Relaxed structures from a DFT study of an O vacancy in amorphous In-Ga-Zn oxide (In:Ga:Zn = 3:1:1)

They can include metastable forms and reference structures, such as a clean host or a free molecule. Learned potentials proposed many of the starting structures, and made any amorphous part.

A periodic cell (Ga14In42O97Zn14), relaxed in HSE06:
167
Lattice="13.011 0 0 0 13.011 0 0 0 13.011" pbc="T T T"
Zn 1.053 8.196 0.1
O 5.094 9.787 0.172
O 12.553 9.468 0.438
In 6.146 0.853 0.478
In 1.104 3.057 0.643
In 11.355 3.398 0.829
O 2.591 4.68 0.773
In 8.809 11.335 0.807
In 4.314 3.497 0.927
Zn 6.562 8.684 0.913
Ga 3.615 10.806 0.853
O 12.813 0.305 1.06
O 6.117 5.088 1.095
In 0.265 11.327 1.216
In 7.558 3.521 1.349
Zn 10.984 8.699 1.284
O 9.471 4.531 1.503
O 2.243 11.861 1.509
O 10.141 1.712 1.609
O 4.868 12.349 1.601
O 8.03 9.627 1.738
O 7.671 12.865 1.742
O 5.786 2.4 1.834
O 10.646 11.417 1.831
O 1.302 7.548 1.891
O 2.572 2.205 2.126
Zn 11.312 0.3 2.2
In 2.202 5.861 2.543
O 5.819 7.741 2.545
O 3.385 9.656 2.509
In 3.201 0.257 2.66
Ga 5.702 5.92 2.718
Zn 8.83 1.135 2.922
O 4.044 5.117 3.103
O 10.668 8.726 3.12
O 0.128 10.508 3.143
O 8.003 3.012 3.283
In 6.285 12.238 3.271
In 1.591 8.993 3.422
Ga 4.798 9.02 3.414
O 1.069 4.496 3.575
In 8.082 8.929 3.748
In 9.763 4.087 3.814
In 10.959 10.697 3.769
O 11.359 5.326 3.895
O 6.101 10.255 3.903
In 1.512 2.56 3.959
O 8.702 6.915 4.005
Zn 10.626 7.099 4.093
O 11.811 12.768 4.059
O 4.711 0.301 4.158
O 6.275 5.304 4.343
O 1.806 0.422 4.384
O 8.977 10.693 4.436
O 7.779 0.262 4.458
O 9.997 2.108 4.543
O 1.722 7.125 4.545
In 0.554 11.795 4.9
In 0.128 5.687 5.009
In 4.578 4.342 5.067
O 4.296 8.59 5.127
In 7.762 2.243 5.227
O 3.175 2.671 5.334
O 1.488 9.958 5.344
In 11.384 1.064 5.643
Ga 4.463 1.276 5.646
O 0.111 2.394 5.613
O 8.644 4.233 5.707
In 7.635 6.206 5.675
O 11.912 7.342 5.716
Ga 8.348 11.841 5.72
O 7.237 8.395 5.759
O 11.765 10.632 5.829
O 5.741 2.624 5.974
In 5.64 9.841 6.143
In 2.952 7.54 6.289
O 6.602 11.727 6.345
In 12.981 9.017 6.429
O 3.656 5.526 6.464
O 9.865 12.724 6.487
In 1.69 1.245 6.627
O 0.144 12.881 6.84
O 0.756 5.098 6.87
O 3.575 0.42 7.034
O 10.964 4.785 7.135
O 8.085 2.068 7.296
Ga 9.5 3.662 7.294
O 6.472 5.377 7.286
O 8.915 10.532 7.303
Ga 10.67 11.012 7.311
O 8.963 6.773 7.364
O 10.831 2.202 7.472
In 12.561 3.527 7.526
In 11.049 6.757 7.547
O 1.349 8.01 7.554
O 4.042 10.398 7.629
In 8.229 8.683 7.707
In 2.515 4.548 7.912
O 11.283 9.069 7.89
In 6.495 3.36 7.984
O 4.277 7.566 8.015
O 1.489 2.704 8.128
O 6.404 9.504 8.188
In 9.469 0.773 8.33
Zn 6.739 11.455 8.266
Ga 3.661 12.069 8.346
Ga 5.072 5.955 8.375
O 4.524 4.127 8.737
O 8.505 4.096 8.829
Zn 0.01 12.585 8.826
Ga 4.625 9.141 8.941
O 10.989 12.002 8.888
O 1.99 12.015 9.188
O 8.049 12.506 9.264
In 8.096 6.002 9.387
O 5.237 12.224 9.375
O 11.901 6.925 9.506
O 12.39 3.743 9.632
O 2.301 5.784 9.574
In 1.45 7.718 9.603
O 8.828 7.904 9.701
Ga 11.554 8.765 9.672
O 6.343 2.477 9.936
O 6.115 6.316 9.869
Zn 6.53 0.572 10.08
O 3.28 1.85 10.14
O 2.986 9.05 10.119
O 12.809 0.94 10.182
O 9.471 1.724 10.22
O 0.198 9.414 10.231
Zn 11.272 2.34 10.344
In 1.284 2.448 10.27
Ga 4.645 2.943 10.629
O 5.393 9.263 10.646
In 9.413 11.629 10.557
Zn 8.168 3.11 10.835
O 10.492 9.783 10.804
In 1.965 10.811 10.914
In 12.574 5.383 10.957
O 8.058 5.045 11.451
In 5.735 11.083 11.502
O 1.164 4.074 11.618
O 0.97 6.905 11.636
In 8.689 8.616 11.619
O 4.557 4.413 11.741
In 2.697 5.54 11.71
Zn 3.249 0.649 11.796
Ga 3.998 8.738 11.842
Zn 12.082 10.281 11.77
O 6.659 12.829 11.831
O 7.976 10.51 11.852
O 0.304 11.741 11.944
O 3.651 11.777 11.934
In 6.013 5.977 11.952
Ga 12.837 0.57 12.193
O 11.473 1.927 12.248
O 1.493 1.472 12.267
O 11.1 4.885 12.28
O 4.132 6.989 12.267
O 9.95 12.39 12.347
O 4.592 1.921 12.451
Zn 9.596 1.25 12.64
O 7.915 2.296 12.713
O 7.368 7.382 12.707
O 2.467 9.549 12.69
In 9.369 5.865 12.9
O 10.141 7.758 12.869

A periodic cell (Ga14In42O97Zn14), relaxed in r2SCAN:
167
Lattice="13.011 0 0 0 13.011 0 0 0 13.011" pbc="T T T"
O 10.2 7.803 0.033
Zn 1.047 8.146 0.129
O 5.088 9.776 0.155
In 6.143 0.889 0.428
In 1.392 2.892 0.447
O 12.565 9.419 0.505
O 2.585 4.705 0.744
Ga 3.581 10.776 0.827
In 8.804 11.363 0.787
In 11.183 3.334 0.878
Zn 6.541 8.693 0.883
O 12.775 0.255 1.049
In 4.364 3.573 1.047
O 6.199 5.139 1.129
In 0.246 11.282 1.239
In 7.606 3.555 1.296
Zn 10.971 8.837 1.418
O 9.506 4.567 1.519
O 4.823 12.369 1.519
O 10.062 1.626 1.557
O 2.22 11.8 1.561
O 8.004 9.651 1.707
O 7.663 12.887 1.711
O 5.856 2.401 1.835
O 10.649 11.286 1.824
O 12.959 3.141 1.896
O 1.261 7.549 1.942
O 2.682 2.229 2.058
Zn 11.253 0.237 2.162
In 2.204 5.858 2.515
O 3.406 9.589 2.48
O 5.98 7.765 2.609
In 3.164 0.275 2.652
Ga 5.801 5.932 2.781
Zn 8.798 1.271 2.944
O 4.119 5.082 2.939
O 10.43 8.722 3.237
O 0.042 10.463 3.192
In 6.22 12.247 3.156
O 7.97 3.185 3.293
Ga 4.835 9.014 3.402
In 1.605 9.023 3.467
In 1.105 2.576 3.632
In 8.168 8.839 3.632
In 9.662 4.356 3.881
O 1.515 4.559 3.935
O 11.493 5.317 3.921
O 6.058 10.317 3.907
In 10.901 10.707 3.854
O 8.814 6.588 4.046
O 11.685 12.764 4.054
O 4.659 0.232 4.159
O 1.623 0.497 4.225
Zn 10.723 7.084 4.17
O 7.648 0.407 4.375
O 6.159 5.358 4.48
O 8.899 10.718 4.467
O 9.902 2.181 4.553
O 1.76 7.215 4.598
In 0.491 11.827 4.899
In 4.361 4.3 4.956
In 0.233 5.722 5.079
O 4.371 8.547 5.12
In 7.692 2.388 5.224
O 3.126 2.572 5.253
O 1.504 10.056 5.383
O 12.992 2.488 5.527
Ga 8.257 12.067 5.51
In 11.301 1.099 5.631
Ga 4.449 1.262 5.629
O 7.368 8.428 5.583
O 11.962 7.377 5.736
O 8.598 4.274 5.823
In 7.606 6.232 5.772
O 11.702 10.603 5.908
O 5.687 2.641 5.992
In 5.685 9.849 6.09
In 3.013 7.53 6.315
In 1.665 1.356 6.41
O 3.617 5.492 6.446
O 6.712 11.696 6.404
In 0.021 9.061 6.52
O 9.735 12.614 6.496
O 0.096 12.974 6.768
O 3.497 0.368 6.964
O 0.699 5.187 7.018
O 10.899 4.787 7.211
O 8.053 2.064 7.318
In 8.511 9.083 7.306
Ga 10.477 10.85 7.336
Ga 9.462 3.629 7.374
O 6.546 5.415 7.42
O 10.794 2.168 7.496
In 12.535 3.534 7.513
O 8.952 6.993 7.462
In 11.101 6.761 7.579
O 1.449 8.067 7.582
O 4.13 10.395 7.621
In 2.522 4.56 7.945
In 6.455 3.368 8.006
O 4.361 7.548 8.012
O 11.375 8.937 8.012
O 1.489 2.689 8.055
O 6.561 9.443 8.096
In 9.426 0.727 8.328
Zn 6.621 11.402 8.322
Ga 3.596 12.066 8.301
Ga 5.151 5.983 8.506
Zn 12.967 12.556 8.716
O 4.546 4.18 8.813
O 10.896 11.962 8.825
O 8.514 4.099 8.924
Ga 4.66 9.123 8.922
O 1.924 11.952 9.139
O 8.009 12.428 9.232
In 8.213 6.103 9.354
O 5.171 12.25 9.36
O 12.181 6.789 9.489
O 12.415 3.637 9.643
O 2.343 5.783 9.614
In 1.351 7.664 9.624
Ga 11.37 8.51 9.831
O 6.249 6.438 9.934
Zn 6.505 0.569 10.027
O 6.345 2.468 9.959
O 12.736 0.838 10.147
O 3.328 1.81 10.09
O 9.561 7.5 10.133
O 2.981 8.997 10.101
In 1.286 2.311 10.17
O 9.458 1.648 10.266
Zn 11.262 2.27 10.331
O 0.1 9.285 10.333
O 5.42 9.271 10.605
In 9.417 11.639 10.562
Ga 4.651 2.925 10.694
Zn 8.171 3.141 10.806
O 10.471 9.826 10.864
In 1.906 10.734 10.881
In 12.662 5.278 10.973
O 8.096 5.014 11.547
In 5.745 11.077 11.514
O 1.267 3.939 11.574
Zn 3.314 0.57 11.71
In 2.765 5.538 11.72
O 1.015 6.817 11.726
In 8.791 8.632 11.714
O 4.631 4.416 11.784
Ga 3.994 8.72 11.803
Zn 12.085 10.189 11.808
O 6.667 12.847 11.786
O 7.963 10.515 11.855
O 3.633 11.714 11.903
In 6.1 5.975 11.995
O 0.286 11.668 11.957
Ga 12.79 0.478 12.17
O 1.503 1.28 12.153
O 11.542 1.959 12.27
O 4.204 6.995 12.291
O 10.002 12.406 12.349
O 11.252 4.87 12.411
Zn 9.568 1.246 12.544
O 4.524 1.931 12.47
O 7.912 2.293 12.673
O 7.415 7.423 12.726
O 2.455 9.506 12.691
In 9.48 5.902 12.864

A periodic cell (Ga14In42O97Zn14), relaxed in HSE06:
167
Lattice="13.011 0 0 0 13.011 0 0 0 13.011" pbc="T T T"
O 10.156 7.784 0.081
Zn 1.058 8.14 0.134
O 5.079 9.782 0.154
In 6.146 0.891 0.435
In 1.413 2.908 0.448
O 12.571 9.421 0.501
O 2.617 4.703 0.739
Ga 3.585 10.778 0.829
In 8.774 11.348 0.802
In 11.192 3.297 0.87
Zn 6.527 8.686 0.902
O 12.76 0.197 1.025
In 4.379 3.572 1.043
O 6.194 5.135 1.133
In 0.29 11.259 1.224
In 7.61 3.566 1.3
Zn 10.967 8.862 1.42
O 9.526 4.537 1.503
O 2.237 11.82 1.547
O 4.823 12.387 1.528
O 10.073 1.603 1.567
O 7.988 9.641 1.738
O 7.644 12.872 1.718
O 5.87 2.412 1.819
O 10.607 11.253 1.838
O 12.964 3.096 1.874
O 1.304 7.548 1.95
Zn 11.251 0.188 2.144
O 2.684 2.232 2.058
In 2.216 5.848 2.505
O 3.393 9.615 2.504
O 5.914 7.763 2.601
In 3.163 0.287 2.65
Ga 5.779 5.936 2.775
Zn 8.792 1.272 2.943
O 4.109 5.079 2.963
O 0.057 10.475 3.179
In 6.202 12.259 3.167
O 7.984 3.185 3.293
O 10.455 8.724 3.253
Ga 4.821 9.029 3.42
In 1.603 9.024 3.478
In 1.103 2.582 3.626
In 8.207 8.841 3.649
In 9.675 4.33 3.889
O 1.45 4.573 3.883
O 6.029 10.342 3.92
In 10.915 10.704 3.864
O 11.476 5.306 3.952
O 8.809 6.613 4.052
O 11.684 12.755 4.064
O 4.652 0.261 4.15
O 1.623 0.509 4.217
Zn 10.72 7.078 4.183
O 7.646 0.406 4.382
O 6.167 5.364 4.465
O 8.92 10.712 4.482
O 9.901 2.175 4.561
O 1.741 7.232 4.617
In 0.493 11.839 4.897
In 4.395 4.313 4.979
In 0.234 5.731 5.078
O 4.363 8.563 5.139
In 7.706 2.386 5.228
O 3.132 2.601 5.258
O 1.468 10.063 5.379
O 12.992 2.482 5.52
Ga 8.264 12.064 5.508
In 11.304 1.103 5.628
Ga 4.439 1.282 5.622
O 7.373 8.432 5.578
O 8.617 4.276 5.816
In 7.611 6.231 5.762
O 11.959 7.366 5.753
O 11.699 10.597 5.92
O 5.7 2.639 5.985
In 5.692 9.854 6.09
In 3.008 7.536 6.318
In 1.664 1.378 6.403
O 3.584 5.5 6.425
O 6.728 11.682 6.402
In 0.01 9.053 6.521
O 9.732 12.622 6.503
O 0.111 12.984 6.758
O 3.486 0.381 6.948
O 0.692 5.162 6.995
O 8.057 2.079 7.319
O 10.892 4.787 7.281
In 8.501 9.079 7.304
Ga 10.468 10.858 7.336
Ga 9.456 3.629 7.382
O 6.517 5.4 7.362
O 10.794 2.167 7.487
In 12.531 3.534 7.523
O 8.944 6.997 7.479
In 11.093 6.762 7.587
O 1.444 8.071 7.579
O 4.136 10.403 7.613
In 2.516 4.574 7.937
In 6.455 3.38 8.004
O 4.347 7.54 8.027
O 11.369 8.918 8.015
O 1.492 2.702 8.051
O 6.557 9.443 8.087
In 9.425 0.729 8.331
Zn 6.625 11.405 8.319
Ga 3.6 12.074 8.282
Ga 5.174 5.988 8.489
Zn 12.984 12.563 8.708
O 4.544 4.201 8.791
O 10.885 11.96 8.83
O 8.481 4.116 8.912
Ga 4.648 9.13 8.91
O 1.937 11.938 9.128
O 8.021 12.425 9.244
O 5.171 12.268 9.328
In 8.245 6.107 9.376
O 12.175 6.78 9.496
O 2.291 5.768 9.613
In 1.345 7.665 9.618
O 12.437 3.629 9.652
Ga 11.368 8.503 9.832
O 6.336 2.469 9.947
O 6.281 6.413 9.914
Zn 6.499 0.562 10.029
O 12.768 0.843 10.147
O 3.322 1.835 10.107
O 2.964 8.998 10.098
O 9.465 1.675 10.243
In 1.293 2.328 10.171
O 9.571 7.492 10.164
Zn 11.281 2.256 10.338
O 0.093 9.265 10.327
O 5.391 9.302 10.592
In 9.406 11.609 10.567
Ga 4.658 2.928 10.7
Zn 8.166 3.144 10.807
O 10.47 9.814 10.878
In 1.928 10.74 10.871
In 12.687 5.275 10.966
In 5.74 11.073 11.532
O 1.281 3.942 11.582
O 8.123 5.03 11.559
Zn 3.315 0.585 11.722
In 2.772 5.538 11.705
O 1.025 6.809 11.729
In 8.79 8.616 11.737
O 4.641 4.428 11.768
Ga 3.986 8.727 11.794
Zn 12.105 10.187 11.793
O 6.635 12.844 11.792
O 7.957 10.492 11.867
O 0.31 11.662 11.932
O 3.635 11.72 11.894
In 6.104 5.983 11.978
Ga 12.815 0.471 12.166
O 1.505 1.298 12.166
O 4.204 6.996 12.242
O 11.535 1.926 12.271
O 11.295 4.848 12.414
O 9.942 12.387 12.353
O 4.538 1.944 12.475
Zn 9.563 1.231 12.552
O 7.919 2.303 12.684
O 7.366 7.452 12.698
O 2.46 9.513 12.688
In 9.535 5.869 12.858
